Relaxed structures from a DFT study of these cases:
- N on O's site with added H near the interface of amorphous Al2O3 on amorphous InGaZnO4
- N on O's site near the interface of amorphous Al2O3 on amorphous InGaZnO4

They can include metastable forms and reference structures, such as a clean host or a free molecule. Learned potentials proposed many of the starting structures, and made any amorphous part.

A periodic cell (Al52Ga20In20NO157Zn20, charge -1), relaxed in HSE06:
270
Lattice="11 0 0 0 11 0 0 0 25.6374" pbc="T T T"
Ga 8.345 3.69 0.088
O 9.738 4.903 0.17
O 7.613 9.475 0.219
O 0.301 10.018 0.254
In 2.582 3.976 0.433
O 5.731 7.192 0.614
Zn 6.977 0.226 0.702
Zn 3.527 0.597 0.67
In 3.611 7.515 1.046
O 5.821 3.219 1.13
Ga 5.726 5.304 1.074
O 1.483 7.816 1.133
In 9.422 9.045 1.118
In 0.062 6.209 1.166
O 3.884 5.397 1.312
Zn 10.808 3.089 1.499
O 3.065 2.26 1.624
O 3.366 9.886 1.594
O 0.288 1.138 1.701
O 8.874 2.879 1.668
Zn 1.48 9.712 1.825
O 0.911 4.513 2.23
O 5.856 0.328 2.355
N 9.657 7.388 2.451
O 8.771 10.655 2.48
Ga 5.833 2.155 2.56
O 6.453 5.591 2.864
Ga 10.354 0.382 3.051
O 4.328 7.755 3.065
Zn 8.448 6.088 3.249
Ga 2.842 2.076 3.413
O 0.381 9.794 3.47
In 4.279 9.943 3.466
Zn 8.796 2.958 3.563
O 1.142 6.776 3.769
O 7.125 2.116 3.881
O 4.609 2.713 3.869
Ga 10.735 7.973 3.887
Zn 5.03 4.713 3.964
Ga 1.393 4.925 3.966
O 2.897 0.405 4.13
In 7.384 10.952 4.144
Zn 2.932 7.169 4.278
In 5.975 7.39 4.337
O 1.701 3.058 4.42
O 9.283 4.61 4.352
O 10.095 1.519 4.492
O 6.015 9.444 4.453
O 3.258 5.225 4.58
Zn 1.585 10.21 4.998
O 7.824 6.923 5.107
O 2.986 8.897 5.129
Ga 5.716 2.435 5.49
O 8.73 10.111 5.536
O 6.156 4.252 5.575
Zn 0.113 3.016 5.651
O 10.607 8.132 5.706
O 0.868 4.94 5.894
O 6.585 0.915 5.972
In 8.228 5.01 6.048
O 5.024 6.892 6.164
In 2.794 4.036 6.345
In 9.765 0.594 6.477
O 4.149 2.336 6.589
In 8.674 8.274 6.603
Zn 0.277 6.579 6.675
O 0.812 10.765 6.718
In 3.827 8.345 6.949
O 9.718 2.655 7.049
Zn 2.737 0.964 7.093
O 1.482 2.549 7.185
O 4.151 10.43 7.317
Zn 5.594 5.424 7.394
O 9.396 6.337 7.403
O 1.718 7.736 7.614
In 6.369 10.845 7.682
O 7.07 8.851 7.845
O 7.405 4.455 7.863
Ga 0.807 9.347 7.915
O 3.962 4.506 8.011
O 8.445 0.455 8.161
In 8.081 2.573 8.537
Ga 4.407 2.736 8.555
O 6.074 1.905 8.68
O 10.122 9.08 8.652
In 0.241 3.044 8.799
Zn 8.574 5.527 9.048
O 4.171 8.365 9.048
O 3.32 1.196 9.126
Ga 3.873 10.261 9.202
O 5.875 6.148 9.287
O 1.955 9.802 9.356
O 10.949 1.131 9.575
Zn 2.235 7.627 9.587
O 9.446 3.805 9.657
In 6.269 8.165 9.652
O 5.684 10.405 9.813
O 1.652 3.907 10.03
In 9.361 10.941 9.989
Zn 1.652 0.545 10.145
Ga 9.973 7.92 10.147
O 8.315 7.071 10.244
O 4.503 3.452 10.38
Ga 4.672 5.309 10.373
O 0.472 6.942 10.407
Zn 6.126 1.263 10.573
O 8.082 1.511 10.612
O 3.195 6.447 10.777
Ga 2.856 3.031 11.195
O 9.736 9.385 11.313
In 1.182 5.335 11.611
O 2.176 1.422 11.734
In 9.201 2.853 11.741
O 3.367 9.37 11.882
O 5.424 5.941 12.037
Zn 7.523 6.271 11.976
Ga 4.206 7.527 11.998
O 5.876 8.493 11.969
O 5.245 1.224 12.26
O 10.94 3.706 12.277
O 8.097 4.514 12.401
Zn 4.986 10.337 12.417
O 2.836 4.272 12.518
O 10.129 1.1 12.811
Ga 0.952 1.271 13.088
Ga 9.78 8.934 13.106
O 8.282 7.756 13.217
Zn 4.344 4.904 13.448
O 0.532 8.283 13.444
Ga 2.276 9.12 13.367
O 3.259 7.357 13.538
Ga 5.928 2.039 13.719
O 0.596 5.62 13.653
O 7.777 2.184 13.805
Ga 6.671 8.434 13.775
O 5.864 3.843 14.039
O 1.522 10.752 13.958
Al 0.062 4.005 14.065
Al 7.752 4.056 14.068
O 6.235 10.183 14.091
O 1.033 2.554 14.345
O 9.473 9.934 14.594
Al 0.646 6.98 14.665
In 9.298 1.067 14.802
O 9.441 3.833 14.846
O 7.461 5.574 15.046
O 3.09 9.221 15.141
O 5.738 7.598 15.232
Al 3.637 7.498 15.349
O 5.311 1.444 15.398
O 4.123 5.69 15.369
O 10.19 7.228 15.606
Al 1.929 10.425 15.706
Al 6.18 10.924 15.693
Al 5.826 5.666 15.837
O 1.968 6.766 15.764
O 3.068 3.401 15.873
Al 9.817 8.963 16.041
Al 1.392 2.527 16.104
O 0.663 4.272 16.116
Al 2.442 5.045 16.118
Al 8.632 6.479 16.066
O 7.822 0.301 16.236
O 2.215 0.997 16.342
O 10.521 1.884 16.434
Al 4.586 2.748 16.442
O 8.185 8.237 16.373
O 0.433 9.657 16.414
Al 9.824 3.576 16.672
O 5.745 4.083 16.799
O 5.521 9.739 16.805
Al 6.503 8.203 16.936
O 8.076 2.794 17.239
O 8.922 5.135 17.204
O 3.956 7.655 17.301
O 6.656 6.373 17.369
Al 7.289 4.303 17.633
O 2.7 10.144 17.697
Al 7.898 1.144 17.79
Al 4.173 9.304 17.849
O 4.263 1.902 17.939
O 2.515 5.212 17.887
O 1.52 2.585 18.091
Al 0.96 9.573 18.132
Al 2.601 1.039 18.171
Al 2.735 6.875 18.357
O 10.3 3.509 18.518
O 1.369 7.933 18.584
O 10.2 9.088 18.64
O 6.479 0.524 18.651
Al 10.886 1.809 18.712
Al 1.148 4.31 18.674
O 6.743 8.478 18.709
O 9.331 0.82 18.764
O 0.866 0.222 18.855
O 0.101 5.74 18.904
Al 7.207 6.773 19.149
Al 9.456 5.039 19.249
O 7.469 4.705 19.344
Al 10.693 7.424 19.324
O 8.936 6.814 19.357
Al 5.075 1.465 19.468
O 4.552 9.323 19.618
Al 9.489 10.322 19.689
Al 6.383 9.938 19.793
O 3.322 0.829 19.9
O 3.484 6.737 19.953
O 5.955 6.364 20.337
O 5.913 2.777 20.428
O 1.855 4.273 20.38
O 0.458 1.953 20.494
O 7.991 10.177 20.504
Al 0.992 0.226 20.746
Al 4.87 7.752 20.732
Al 6.116 4.599 20.775
O 2.032 9.738 20.837
O 5.543 0.302 20.872
O 9.765 4.686 20.988
O 0.109 7.443 21.039
Al 3.735 10.392 20.983
Al 2.958 5.485 21.072
O 10.445 10.424 21.109
O 6.241 8.754 21.42
Al 1.278 3.049 21.563
O 4.382 4.571 21.63
Al 6.526 1.596 21.757
Al 1.652 8.18 21.79
Al 0.112 5.751 21.898
O 8.202 2.175 22.036
O 3.669 8.337 21.98
Al 7.614 9.594 22.131
Al 8.769 3.939 22.227
O 1.901 6.35 22.165
O 7.177 4.787 22.274
O 1.033 0.479 22.539
O 2.72 2.465 22.479
O 0.528 4.086 22.724
O 3.868 10.939 22.783
Al 4.165 3.363 22.905
Al 10.626 10.259 22.889
O 7.001 0.08 23.004
O 9.088 9.071 22.965
O 5.61 2.348 23.104
O 9.987 5.987 23.234
Al 2.484 0.895 23.315
O 0.802 8.901 23.278
O 5.106 6.477 23.525
Al 4.19 7.928 23.607
Al 8.642 1.625 23.724
Al 6.65 5.767 23.685
Al 5.362 10.829 23.745
Al 9.369 7.492 23.794
O 9.229 3.386 23.887
O 9.975 0.518 24.127
O 7.649 7.172 24.174
O 5.42 9.124 24.218
Al 10.887 4.297 24.427
O 4.117 3.483 24.662
O 2.888 8.112 24.745
O 2.124 0.688 24.977
Al 5.702 2.586 25.016
Al 1.085 8.478 25.026
O 7.51 1.931 25.111
O 6.78 4.679 25.125
O 5.205 0.789 25.236
O 1.235 5.274 25.203
O 10.342 7.773 25.232
Al 6.61 8.223 25.175
O 0.439 2.72 25.284
Al 0.398 0.888 25.483

A periodic cell (Al52Ga20In20NO157Zn20, charge -1), relaxed in HSE06:
270
Lattice="11 0 0 0 11 0 0 0 25.6374" pbc="T T T"
O 7.588 9.481 0.204
O 0.232 9.909 0.24
Ga 8.259 3.663 0.312
In 2.556 3.979 0.505
O 5.681 7.2 0.598
Zn 6.939 0.233 0.687
Zn 3.531 0.556 0.675
O 8.923 5.229 0.984
Ga 5.697 5.324 1.057
In 3.567 7.531 1.064
O 1.418 7.716 1.104
In 9.366 8.999 1.133
O 5.894 3.231 1.177
In 10.891 6.165 1.176
O 3.845 5.404 1.279
O 3.075 2.232 1.639
O 9.07 2.609 1.634
Zn 10.968 2.903 1.626
O 3.319 9.832 1.601
O 0.404 0.972 1.739
Zn 1.43 9.616 1.832
O 0.916 4.484 2.192
O 5.8 0.3 2.327
N 9.633 7.436 2.504
O 8.762 10.624 2.49
Ga 5.797 2.115 2.572
O 6.382 5.592 2.852
Zn 8.459 5.853 2.851
Ga 10.356 0.303 3.076
O 4.314 7.72 3.07
Ga 2.842 2.03 3.434
Zn 8.829 2.875 3.523
O 0.392 9.742 3.502
In 4.262 9.896 3.474
O 7.134 2.074 3.846
O 1.124 6.741 3.792
O 4.597 2.683 3.883
Ga 10.704 7.94 3.936
Zn 5.015 4.692 3.973
Ga 1.372 4.898 3.966
In 7.386 10.921 4.149
O 2.912 0.373 4.165
O 9.265 4.566 4.255
Zn 2.932 7.129 4.3
In 6.031 7.356 4.294
O 1.651 3.023 4.368
O 6.02 9.414 4.425
O 10.111 1.466 4.495
O 3.236 5.176 4.575
Zn 1.588 10.168 5.015
O 2.992 8.863 5.139
O 7.83 6.94 5.16
Ga 5.721 2.419 5.495
O 6.161 4.229 5.547
O 8.734 10.086 5.542
Zn 0.131 2.97 5.659
O 10.643 8.141 5.755
O 0.864 4.904 5.899
O 6.593 0.9 5.968
In 8.247 5.035 5.957
O 5.02 6.853 6.12
In 2.8 4.037 6.366
In 9.782 0.553 6.485
O 4.156 2.33 6.591
In 8.679 8.25 6.614
Zn 0.296 6.555 6.69
O 0.832 10.751 6.732
In 3.869 8.318 6.946
Zn 2.756 0.941 7.086
O 9.757 2.608 7.056
O 1.509 2.534 7.185
O 4.175 10.409 7.315
Zn 5.629 5.405 7.36
O 9.43 6.315 7.398
O 1.746 7.707 7.621
In 6.382 10.836 7.688
O 7.444 4.444 7.791
O 7.082 8.848 7.861
Ga 0.821 9.312 7.905
O 3.99 4.503 8.016
O 8.452 0.442 8.162
In 8.095 2.57 8.507
Ga 4.417 2.723 8.553
O 6.09 1.903 8.672
O 10.14 9.072 8.664
In 0.251 3.026 8.795
Zn 8.58 5.516 9.01
O 4.199 8.346 9.047
O 3.334 1.181 9.119
Ga 3.888 10.242 9.2
O 5.91 6.125 9.265
O 1.974 9.783 9.348
O 10.961 1.126 9.599
O 9.448 3.795 9.645
Zn 2.252 7.615 9.585
In 6.291 8.146 9.655
O 5.689 10.403 9.825
O 1.66 3.903 10.022
In 9.371 10.931 9.989
Zn 1.67 0.527 10.137
O 8.331 7.052 10.238
Ga 9.985 7.91 10.152
Ga 4.689 5.3 10.342
O 4.513 3.441 10.378
O 0.489 6.941 10.418
Zn 6.139 1.264 10.568
O 8.092 1.501 10.609
O 3.212 6.431 10.766
Ga 2.863 3.028 11.189
O 9.738 9.376 11.319
In 1.192 5.33 11.608
O 2.184 1.419 11.727
In 9.212 2.85 11.72
O 3.38 9.359 11.869
O 5.439 5.931 12.017
Zn 7.539 6.259 11.967
Ga 4.219 7.516 11.985
O 5.89 8.482 11.963
O 5.253 1.222 12.255
O 10.951 3.698 12.271
O 8.116 4.507 12.403
Zn 5.003 10.332 12.389
O 2.837 4.263 12.521
O 10.135 1.099 12.813
Ga 0.959 1.271 13.078
Ga 9.789 8.931 13.112
O 8.294 7.748 13.22
Zn 4.356 4.902 13.429
O 0.543 8.281 13.444
Ga 2.289 9.114 13.355
O 3.272 7.352 13.527
Ga 5.932 2.038 13.712
O 0.596 5.615 13.656
O 7.779 2.18 13.812
Ga 6.682 8.431 13.768
O 1.541 10.752 13.943
O 5.872 3.842 14.032
Al 0.066 3.998 14.054
Al 7.76 4.048 14.066
O 6.245 10.18 14.081
O 1.028 2.546 14.35
O 9.485 9.931 14.602
Al 0.651 6.979 14.665
In 9.305 1.063 14.799
O 9.452 3.819 14.848
O 7.474 5.57 15.044
O 3.107 9.221 15.13
O 5.746 7.598 15.227
Al 3.649 7.498 15.34
O 5.315 1.444 15.393
O 4.132 5.692 15.36
O 10.201 7.23 15.617
Al 1.949 10.431 15.686
Al 6.185 10.923 15.68
Al 5.835 5.671 15.826
O 1.979 6.769 15.758
O 3.08 3.403 15.865
Al 1.411 2.528 16.102
O 0.676 4.27 16.128
Al 2.458 5.048 16.109
Al 8.637 6.485 16.065
Al 9.83 8.967 16.056
O 7.824 0.305 16.23
O 2.24 0.999 16.332
Al 4.598 2.752 16.436
O 8.191 8.241 16.373
O 0.458 9.66 16.395
O 10.533 1.876 16.457
Al 9.833 3.577 16.667
O 5.753 4.09 16.788
O 5.529 9.741 16.798
Al 6.51 8.208 16.933
O 8.08 2.799 17.243
O 8.929 5.136 17.2
O 3.963 7.658 17.305
O 6.66 6.38 17.361
Al 7.291 4.311 17.627
O 2.72 10.153 17.698
Al 7.895 1.147 17.782
O 4.287 1.924 17.946
O 2.526 5.216 17.878
Al 4.187 9.306 17.851
O 1.535 2.582 18.078
Al 0.977 9.578 18.109
Al 2.624 1.048 18.165
Al 2.736 6.879 18.353
O 10.315 3.511 18.501
O 6.48 0.53 18.648
Al 1.144 4.311 18.637
O 1.371 7.941 18.575
O 10.192 9.091 18.592
Al 10.884 1.795 18.655
O 6.733 8.486 18.712
O 0.867 0.213 18.836
O 9.325 0.811 18.754
O 0.106 5.748 18.886
Al 7.199 6.775 19.147
Al 9.454 5.042 19.223
O 7.464 4.733 19.333
O 8.935 6.825 19.337
Al 10.688 7.432 19.289
Al 5.105 1.492 19.483
O 4.547 9.341 19.628
Al 9.476 10.307 19.666
Al 6.373 9.957 19.796
O 3.333 0.863 19.897
O 3.461 6.743 19.963
O 5.941 6.377 20.338
O 5.967 2.797 20.448
O 1.858 4.262 20.352
O 0.444 1.927 20.453
O 7.985 10.175 20.503
Al 0.964 0.211 20.729
Al 4.85 7.759 20.749
Al 6.139 4.615 20.787
O 2.034 9.756 20.833
O 5.563 0.342 20.882
O 9.78 4.687 20.945
O 0.099 7.465 21.012
Al 3.736 10.434 20.966
Al 2.943 5.48 21.07
O 10.429 10.393 21.094
O 6.209 8.776 21.438
Al 1.288 3.014 21.485
O 4.362 4.561 21.635
Al 6.583 1.66 21.811
Al 0.06 5.773 21.826
Al 1.645 8.186 21.777
O 3.617 8.317 21.985
Al 7.584 9.623 22.133
O 8.238 2.342 22.218
O 1.834 6.308 22.161
O 7.17 4.859 22.288
Al 8.854 4.21 22.39
O 0.996 0.478 22.53
O 2.679 2.455 22.492
O 0.47 4.012 22.654
O 3.856 10.949 22.764
Al 4.126 3.36 22.918
Al 10.596 10.247 22.881
O 6.985 0.114 22.997
O 9.048 9.069 22.972
O 5.587 2.385 23.121
O 9.755 5.932 23.064
Al 2.454 0.862 23.314
O 0.768 8.881 23.265
O 5.024 6.494 23.506
Al 4.145 7.959 23.616
Al 6.55 5.771 23.691
Al 5.346 10.871 23.738
Al 8.696 1.726 23.832
Al 9.273 7.457 23.754
O 9.979 0.531 24.154
O 9.302 3.523 24.15
O 7.569 7.162 24.179
O 5.373 9.158 24.228
Al 0.071 3.934 24.341
O 4.028 3.47 24.681
O 2.832 8.076 24.743
O 2.123 0.542 24.968
Al 5.701 2.679 25.016
O 6.606 4.592 25.047
Al 1.026 8.4 25.011
O 5.194 0.835 25.23
O 7.502 1.967 25.154
O 0.963 5.129 25.247
O 10.293 7.651 25.172
Al 6.564 8.241 25.176
O 0.531 2.561 25.335
Al 0.414 0.732 25.514

A periodic cell (Al52Ga20In20NO157Zn20, charge +4, net moment 1 μB), relaxed in HSE06:
270
Lattice="11 0 0 0 11 0 0 0 25.6374" pbc="T T T"
O 7.504 9.394 0.186
O 0.514 10.111 0.239
In 2.55 3.916 0.427
In 9.467 9.71 0.563
Zn 3.419 0.614 0.7
O 5.776 7.117 0.658
Zn 6.328 10.694 0.824
Ga 5.641 5.214 1.044
O 5.716 3.122 1.111
In 3.684 7.512 1.052
O 1.515 7.823 1.119
O 9.127 4.296 1.236
O 3.804 5.38 1.227
In 0.202 6.23 1.243
Zn 10.717 3.123 1.524
O 10.865 1.197 1.605
O 3.504 9.854 1.567
O 2.878 2.229 1.658
Zn 1.612 9.652 1.879
O 0.857 4.512 2.257
O 8.557 7.377 2.393
O 5.927 0.219 2.598
Ga 6.001 2.102 2.572
N 9.726 7.275 2.617
O 8.939 10.335 2.561
O 6.409 5.32 2.826
Zn 8.143 4.248 2.946
Ga 10.4 0.316 3.146
O 4.43 7.678 3.063
O 7.693 2.295 3.162
Ga 2.875 2.066 3.472
O 0.528 9.768 3.488
In 4.335 9.831 3.538
O 1.227 6.826 3.662
O 4.705 2.589 3.834
O 2.932 0.336 4.011
Ga 1.415 4.927 3.967
Zn 5.013 4.637 4.07
In 6.27 7.198 4.092
Ga 10.93 8.039 4.075
In 7.504 10.651 4.107
O 1.694 3.036 4.448
Zn 3.08 7.127 4.426
O 9.275 4.131 4.552
O 3.243 5.181 4.577
O 6.068 9.256 4.591
O 10.2 1.222 4.696
Zn 8.442 2.325 4.978
O 8.018 6.967 5.137
Zn 1.776 10.192 5.061
O 3.192 8.875 5.217
O 6.239 4.052 5.516
O 6.79 1.124 5.606
Ga 5.462 2.382 5.603
Zn 10.946 3.118 5.59
O 0.799 5.013 5.787
O 10.701 8.242 5.823
O 5.222 6.685 5.928
O 8.563 10.179 5.882
In 8.273 5.114 6.047
In 2.666 4.112 6.394
O 3.9 2.281 6.536
In 8.749 8.236 6.745
In 4.736 8.501 6.701
In 9.981 0.457 6.81
O 9.377 2.515 6.826
Zn 0.288 6.551 6.818
O 1.001 10.735 6.755
Zn 2.373 1.134 7.215
O 1.227 2.76 7.244
O 4.677 10.521 7.195
Zn 5.632 5.428 7.427
In 6.733 10.886 7.432
O 9.445 6.302 7.458
O 1.714 7.554 7.616
O 7.408 4.518 7.848
O 6.955 8.764 7.761
O 3.996 4.466 7.94
Ga 0.94 9.188 7.876
O 8.527 0.421 8.369
O 6.072 1.878 8.463
In 8.057 2.619 8.518
Ga 4.397 2.712 8.51
O 10.203 9 8.519
O 4.315 8.347 8.786
O 3.315 1.19 8.977
In 0.287 3.135 9.047
Ga 4.022 10.257 8.967
Zn 8.507 5.587 9.088
O 2.141 9.789 9.213
O 0.049 1.065 9.268
O 5.95 6.153 9.321
Zn 2.5 7.545 9.382
O 9.436 3.825 9.672
In 6.301 8.212 9.703
O 5.595 10.38 10.004
Zn 1.727 0.461 10.07
Ga 10.069 7.971 10.099
O 1.704 3.997 10.19
O 8.365 7.154 10.248
In 9.479 0.216 10.331
O 4.542 3.421 10.348
Ga 4.806 5.279 10.429
O 0.574 7.006 10.41
Zn 6.043 1.277 10.47
O 7.942 1.676 10.568
O 3.311 6.442 10.737
Ga 2.931 3.045 11.27
O 9.796 9.417 11.283
O 2.177 1.427 11.642
In 1.439 5.566 11.653
In 8.983 2.958 11.767
O 3.376 9.294 11.871
Zn 7.567 6.403 12.012
Ga 4.25 7.514 12.033
O 5.917 8.445 11.988
O 5.469 5.908 12.09
O 10.218 1.157 12.21
O 5.219 1.255 12.215
Zn 5 10.34 12.183
O 10.854 3.668 12.364
O 8.147 4.66 12.5
O 2.866 4.266 12.611
Ga 0.932 1.176 12.963
Ga 9.792 8.954 13.068
O 8.292 7.832 13.261
Ga 2.259 9.066 13.316
O 0.508 8.236 13.406
Zn 4.425 4.875 13.497
O 0.443 5.558 13.544
O 3.203 7.268 13.498
Ga 5.973 1.967 13.68
O 7.871 2.152 13.701
Ga 6.667 8.495 13.811
O 1.457 10.696 13.875
O 5.921 3.767 14.035
Al 7.722 4.104 14.121
O 6.243 10.24 14.076
Al 0.015 3.975 14.21
O 0.753 2.355 14.329
O 9.524 10.051 14.529
Al 0.575 6.925 14.604
In 9.247 1.117 14.935
O 9.368 3.782 14.927
O 7.43 5.601 15.094
O 3.032 9.186 15.094
Al 3.58 7.477 15.322
O 5.723 7.628 15.252
O 5.337 1.468 15.383
O 4.123 5.685 15.372
O 10.151 7.233 15.57
Al 1.875 10.399 15.639
O 1.917 6.701 15.671
Al 6.142 10.93 15.689
O 3.037 3.361 15.79
Al 5.806 5.743 15.894
O 0.658 4.237 15.979
Al 9.801 8.99 15.962
Al 1.368 2.483 16.075
Al 2.447 5.017 16.064
Al 8.602 6.513 16.102
O 7.783 0.312 16.276
O 2.178 0.959 16.294
Al 4.582 2.766 16.405
O 8.179 8.295 16.357
O 0.397 9.658 16.396
O 10.478 1.883 16.545
Al 9.738 3.567 16.747
O 5.712 4.127 16.817
O 5.491 9.759 16.821
Al 6.508 8.258 16.948
O 8.914 5.157 17.238
O 8.035 2.807 17.28
O 3.897 7.652 17.269
O 6.67 6.422 17.399
Al 7.256 4.334 17.651
O 2.667 10.14 17.7
Al 7.849 1.152 17.832
O 2.45 5.207 17.824
Al 4.133 9.295 17.838
O 4.238 1.908 17.899
O 1.499 2.576 18.042
Al 2.582 1.02 18.131
Al 0.926 9.569 18.113
Al 2.698 6.86 18.33
O 10.297 3.529 18.546
O 1.342 7.926 18.586
O 6.439 0.531 18.7
Al 10.855 1.789 18.651
Al 1.154 4.291 18.682
O 6.742 8.516 18.731
O 10.187 9.091 18.666
O 9.281 0.828 18.801
O 0.832 0.212 18.855
O 0.126 5.72 19.065
Al 7.209 6.816 19.165
Al 9.443 5.051 19.301
Al 10.683 7.442 19.345
Al 5.027 1.473 19.44
O 7.458 4.707 19.367
O 8.935 6.822 19.376
O 4.532 9.333 19.624
Al 9.451 10.312 19.687
Al 6.356 9.961 19.809
O 3.327 0.826 19.873
O 3.503 6.715 19.901
O 1.983 4.204 20.302
O 5.884 2.794 20.411
O 5.961 6.39 20.357
O 0.433 1.943 20.473
O 7.964 10.169 20.541
Al 0.918 0.226 20.747
Al 6.099 4.622 20.734
Al 4.842 7.76 20.7
O 5.535 0.313 20.939
O 1.991 9.776 20.885
Al 2.987 5.47 21.026
Al 3.699 10.399 20.963
O 9.699 4.742 21.081
O 0.061 7.503 21.076
O 10.388 10.415 21.131
Al 1.35 3.022 21.45
O 6.194 8.754 21.467
Al 6.484 1.66 21.693
O 4.399 4.585 21.676
Al 0.125 5.795 21.847
Al 1.647 8.173 21.772
O 3.628 8.315 21.954
O 1.904 6.342 22.082
Al 7.614 9.514 22.128
O 8.178 2.132 22.178
Al 8.709 3.878 22.229
O 7.124 4.717 22.251
O 2.732 2.39 22.396
O 0.921 0.476 22.612
O 0.63 4.082 22.598
O 3.806 10.881 22.799
Al 4.141 3.307 22.87
Al 10.62 10.187 22.872
O 9.083 9.033 23.018
O 7.074 0.003 23.118
O 5.549 2.215 23.118
Al 2.438 0.876 23.283
O 0.781 8.855 23.315
O 10.31 6.069 23.403
Al 6.616 5.732 23.61
O 5.162 6.593 23.604
Al 4.174 7.991 23.578
Al 8.34 1.202 23.732
Al 5.33 10.837 23.697
O 9.251 3.809 23.928
Al 9.444 7.477 23.852
Al 10.994 4.315 24.196
O 7.727 7.045 24.152
O 5.414 9.142 24.241
O 9.83 0.346 24.301
O 4.043 3.421 24.63
O 2.907 8.114 24.758
O 2.117 0.881 24.966
Al 5.635 2.542 25.023
O 6.619 4.635 25.042
Al 1.15 8.494 25.036
O 7.503 2.018 25.068
Al 6.577 8.06 25.08
O 0.305 2.792 25.243
O 5.166 0.729 25.268
O 1.07 5.234 25.287
Ga 8.205 3.712 25.434
O 10.27 7.878 25.398
Al 0.394 0.993 25.451
